Relaxed structures from a DFT study of a stack of WSe2, MoSe2 and WSe2 (bottom to top) in AbA CaC AbA stacking; sites lettered from the bottom, anions in capitals, strained to a common lattice

They can include metastable forms, forms that only their symmetry keeps from distorting, and reference structures, such as a clean host or a free molecule. Many lattices were held, and may come from another functional.

A free-standing sheet (1 Mo, 6 Se and 2 W atoms), relaxed in r2SCAN+rVV10:
9
Lattice="2.8604 -1.6514 0 2.8604 1.6514 0 0 0 31" pbc="T T F"
Se 0 0 7.233
W 1.907 0 8.901
Se 0 0 10.568
Se 3.814 0 13.839
Mo 0 0 15.5
Se 3.814 0 17.161
Se 0 0 20.432
W 1.907 0 22.099
Se 0 0 23.767

A free-standing sheet (1 Mo, 6 Se and 2 W atoms), relaxed in rev-vdW-DF2:
9
Lattice="2.8555 -1.6486 0 2.8555 1.6486 0 0 0 31" pbc="T T F"
Se 0 0 7.273
W 1.904 0 8.96
Se 0 0 10.649
Se 3.807 0 13.821
Mo 0 0 15.5
Se 3.807 0 17.179
Se 0 0 20.351
W 1.904 0 22.04
Se 0 0 23.727

A free-standing sheet (1 Mo, 6 Se and 2 W atoms), relaxed in optB86b-vdW:
9
Lattice="2.8534 -1.6474 0 2.8534 1.6474 0 0 0 31" pbc="T T F"
Se 0 0 7.257
W 1.902 0 8.945
Se 0 0 10.634
Se 3.805 0 13.821
Mo 0 0 15.5
Se 3.805 0 17.179
Se 0 0 20.366
W 1.902 0 22.055
Se 0 0 23.743

A free-standing sheet (1 Mo, 6 Se and 2 W atoms), relaxed in LDA:
9
Lattice="2.8144 -1.6249 0 2.8144 1.6249 0 0 0 31" pbc="T T F"
Se 0 0 7.425
W 1.876 0 9.097
Se 0 0 10.77
Se 3.753 0 13.838
Mo 0 0 15.5
Se 3.753 0 17.162
Se 0 0 20.23
W 1.876 0 21.903
Se 0 0 23.575
